Relaxed crystal structures

Rh5As4P (P4/mmm), relaxed in r2SCAN+rVV10:
{"group": "P4/mmm", "cell": {"a": 3.383, "c": 13.745}, "sites": [["Rh", "1a", 0, 0, 0], ["Rh", "2g", 0, 0, 0.2218], ["Rh", "2h", 0.5, 0.5, 0.3519], ["As", "2g", 0, 0, 0.4059], ["As", "2h", 0.5, 0.5, 0.1746], ["P", "1c", 0.5, 0.5, 0]]}

Rh5As4P (Pnma), relaxed in r2SCAN+rVV10:
{"group": "Pnma", "cell": {"a": 5.605, "b": 17.857, "c": 6.071}, "sites": [["Rh", "4c", -0.0191, 0.25, 0.1842], ["Rh", "8d", 0, 0.0506, 0.1916], ["Rh", "8d", -0.0038, 0.6568, 0.2035], ["P", "4c", 0.2064, 0.25, 0.5916], ["As", "8d", 0.1946, 0.0506, 0.5868], ["As", "8d", 0.1951, 0.6509, 0.586]]}

Rh5As4P (P21/c), relaxed in r2SCAN+rVV10:
{"group": "P2_1/c", "cell": {"a": 10.4, "b": 5.76, "c": 5.782, "beta": 93.89}, "sites": [["Rh", "2a", 0, 0, 0], ["Rh", "4e", 0.3737, 0.2543, 0.2544], ["Rh", "4e", 0.3637, 0.7545, 0.2617], ["As", "4e", 0.0406, 0.6239, 0.8783], ["As", "4e", 0.241, 0.4863, 0.4922], ["P", "2d", 0.5, 0, 0.5]]}

Rh5As4P (P21/c), relaxed in r2SCAN+rVV10:
{"group": "P2_1/c", "cell": {"a": 18.316, "b": 5.893, "c": 5.99, "beta": 99.76}, "sites": [["Rh", "4e", 0.0712, -0.0014, 0.9126], ["Rh", "4e", 0.2406, -0.0018, 0.6383], ["Rh", "4e", 0.3684, 0.2401, 1.0612], ["Rh", "4e", 0.3467, 0.7356, 0.9478], ["Rh", "4e", 0.5039, 0.2385, -0.0686], ["As", "4e", 0.049, 0.6245, 0.7743], ["As", "4e", 0.1116, 0.3702, 0.0611], ["As", "4e", 0.2029, 0.6311, 0.4822], ["As", "4e", 0.2716, 0.3918, 0.7704], ["P", "4e", 0.422, -0.0438, 0.7673]]}

Rh5As4P (P21/c), relaxed in r2SCAN+rVV10:
{"group": "P2_1/c", "cell": {"a": 17.884, "b": 6.029, "c": 5.612, "beta": 89.96}, "sites": [["Rh", "4e", 0.0427, 0.1988, 0.9915], ["Rh", "4e", 0.2462, 0.1925, 0.0001], ["Rh", "4e", 0.4495, 0.1949, 0.0019], ["Rh", "4e", 0.6524, 0.1945, 0.0011], ["Rh", "4e", 0.8605, 0.1975, -0.0012], ["P", "4e", 0.0486, 0.5807, 0.2011], ["As", "4e", 0.2458, 0.5888, 0.1956], ["As", "4e", 0.4491, 0.5871, 0.1951], ["As", "4e", 0.6522, 0.5873, 0.1945], ["As", "4e", 0.8536, 0.5858, 0.1936]]}

Rh5As4P (Pmc21), relaxed in r2SCAN+rVV10:
{"group": "Pmc2_1", "cell": {"a": 3.569, "b": 30.166, "c": 5.622}, "sites": [["Rh", "2a", 0, 0.8964, -0.0067], ["Rh", "2a", 0, 0.0824, 0.0032], ["Rh", "2a", 0, 0.2859, -0.0009], ["Rh", "2a", 0, 0.4887, 0], ["Rh", "2a", 0, 0.6916, -0.0001], ["Rh", "2b", 0.5, 0.0078, 0.0189], ["Rh", "2b", 0.5, 0.2073, -0.0011], ["Rh", "2b", 0.5, 0.4099, -0.0015], ["Rh", "2b", 0.5, 0.6127, -0.0013], ["Rh", "2b", 0.5, 0.8162, -0.0017], ["P", "2a", 0, 0.9681, 0.1959], ["As", "2a", 0, 0.1628, 0.1943], ["As", "2a", 0, 0.365, 0.195], ["As", "2a", 0, 0.5678, 0.195], ["As", "2a", 0, 0.7708, 0.1941], ["P", "2b", 0.5, 0.9361, 0.8063], ["As", "2b", 0.5, 0.1279, 0.8064], ["As", "2b", 0.5, 0.3308, 0.8034], ["As", "2b", 0.5, 0.5336, 0.8035], ["As", "2b", 0.5, 0.7363, 0.8031]]}

RhP (Pbca), relaxed in r2SCAN+rVV10:
{"group": "Pbca", "cell": {"a": 5.408, "b": 5.545, "c": 7.861}, "sites": [["Rh", "8c", 0.2496, 0.1031, 0.823], ["P", "8c", 0.0947, 0.1614, 0.1091]]}

Rh5As4P (Pnma), relaxed in r2SCAN+rVV10:
{"group": "Pnma", "cell": {"a": 28.232, "b": 3.559, "c": 6.02}, "sites": [["Rh", "4c", 0.0001, 0.25, 0.1956], ["Rh", "4c", 0.2029, 0.25, 0.1922], ["Rh", "4c", 0.3983, 0.25, 0.196], ["Rh", "4c", 0.6018, 0.25, 0.194], ["Rh", "4c", 0.7962, 0.25, 0.1994], ["As", "4c", 0.0397, 0.25, 0.5848], ["P", "4c", 0.2401, 0.25, 0.5845], ["As", "4c", 0.4386, 0.25, 0.5858], ["As", "4c", 0.6407, 0.25, 0.5851], ["As", "4c", 0.8375, 0.25, 0.5859]]}

Rh5As4P (P21/c), relaxed in r2SCAN+rVV10:
{"group": "P2_1/c", "cell": {"a": 35.77, "b": 6.029, "c": 5.612, "beta": 90.02}, "sites": [["Rh", "4e", 0.0234, 0.202, 0.9849], ["Rh", "4e", 0.9316, 0.1936, 0.9895], ["Rh", "4e", 0.1168, 0.1987, 0.9985], ["Rh", "4e", 0.8298, 0.1922, 0.0013], ["Rh", "4e", 0.2209, 0.1946, 0.0011], ["Rh", "4e", 0.7282, 0.1946, 0.0022], ["Rh", "4e", 0.3224, 0.1947, 0.0011], ["Rh", "4e", 0.6268, 0.1945, 0.0014], ["Rh", "4e", 0.4239, 0.1945, 0.0008], ["Rh", "4e", 0.5254, 0.1946, 0.0013], ["P", "4e", 0.0236, 0.5795, 0.1982], ["P", "4e", 0.9287, 0.5829, 0.2019], ["As", "4e", 0.1202, 0.586, 0.1933], ["As", "4e", 0.83, 0.5883, 0.1959], ["As", "4e", 0.2209, 0.5869, 0.1939], ["As", "4e", 0.7284, 0.5871, 0.1954], ["As", "4e", 0.3224, 0.587, 0.1943], ["As", "4e", 0.6268, 0.5872, 0.195], ["As", "4e", 0.4239, 0.5873, 0.1945], ["As", "4e", 0.5254, 0.5871, 0.1948]]}

Rh5As4P (P21/c), relaxed in r2SCAN+rVV10:
{"group": "P2_1/c", "cell": {"a": 36.571, "b": 6.175, "c": 5.523, "beta": 91.69}, "sites": [["Rh", "4e", 0.025, 0.1953, 0.0049], ["Rh", "4e", 0.0737, 0.6963, 0.5154], ["Rh", "4e", 0.1246, 0.2059, 0.0129], ["Rh", "4e", 0.1686, 0.7012, 0.5458], ["Rh", "4e", 0.235, 0.1952, 0.5955], ["Rh", "4e", 0.2747, 0.7118, 0.0575], ["Rh", "4e", 0.3122, 0.2033, 0.6037], ["Rh", "4e", 0.3865, 0.7053, 0.8337], ["Rh", "4e", 0.4246, 0.2055, 0.3822], ["Rh", "4e", 0.463, 0.7049, 0.8492], ["As", "4e", 0.0245, 0.5858, 0.8092], ["As", "4e", 0.0748, 0.0866, 0.7092], ["As", "4e", 0.1233, 0.5789, 0.8247], ["As", "4e", 0.175, 0.0711, 0.7247], ["As", "4e", 0.2248, 0.5674, 0.7551], ["As", "4e", 0.3237, 0.5689, 0.7766], ["As", "4e", 0.3754, 0.0694, 0.663], ["As", "4e", 0.474, 0.0696, 0.6824], ["P", "4e", 0.2743, 0.0561, 0.8825], ["P", "4e", 0.4248, 0.5543, 0.5585]]}

RhAs (P21/c), no spin, relaxed in r2SCAN+rVV10:
{"group": "P2_1/c", "cell": {"a": 36.57, "b": 6.271, "c": 5.591, "beta": 91.89}, "sites": [["Rh", "4e", 0.0245, 0.195, 0.0079], ["Rh", "4e", 0.0729, 0.6959, 0.5161], ["Rh", "4e", 0.1222, 0.2064, 0.0167], ["Rh", "4e", 0.1658, 0.7013, 0.5483], ["Rh", "4e", 0.2297, 0.1965, 0.5812], ["Rh", "4e", 0.2719, 0.7063, 0.0502], ["Rh", "4e", 0.3121, 0.2035, 0.5945], ["Rh", "4e", 0.3833, 0.7056, 0.835], ["Rh", "4e", 0.4237, 0.2009, 0.3839], ["Rh", "4e", 0.4644, 0.7049, 0.8532], ["As", "4e", 0.0243, 0.5842, 0.8073], ["As", "4e", 0.0733, 0.0836, 0.7125], ["As", "4e", 0.1215, 0.575, 0.8257], ["As", "4e", 0.172, 0.0677, 0.7292], ["As", "4e", 0.222, 0.567, 0.7501], ["As", "4e", 0.3213, 0.5678, 0.7738], ["As", "4e", 0.3743, 0.0676, 0.6579], ["As", "4e", 0.4734, 0.0679, 0.6796], ["As", "4e", 0.2716, 0.0569, 0.8755], ["As", "4e", 0.424, 0.5539, 0.5563]]}
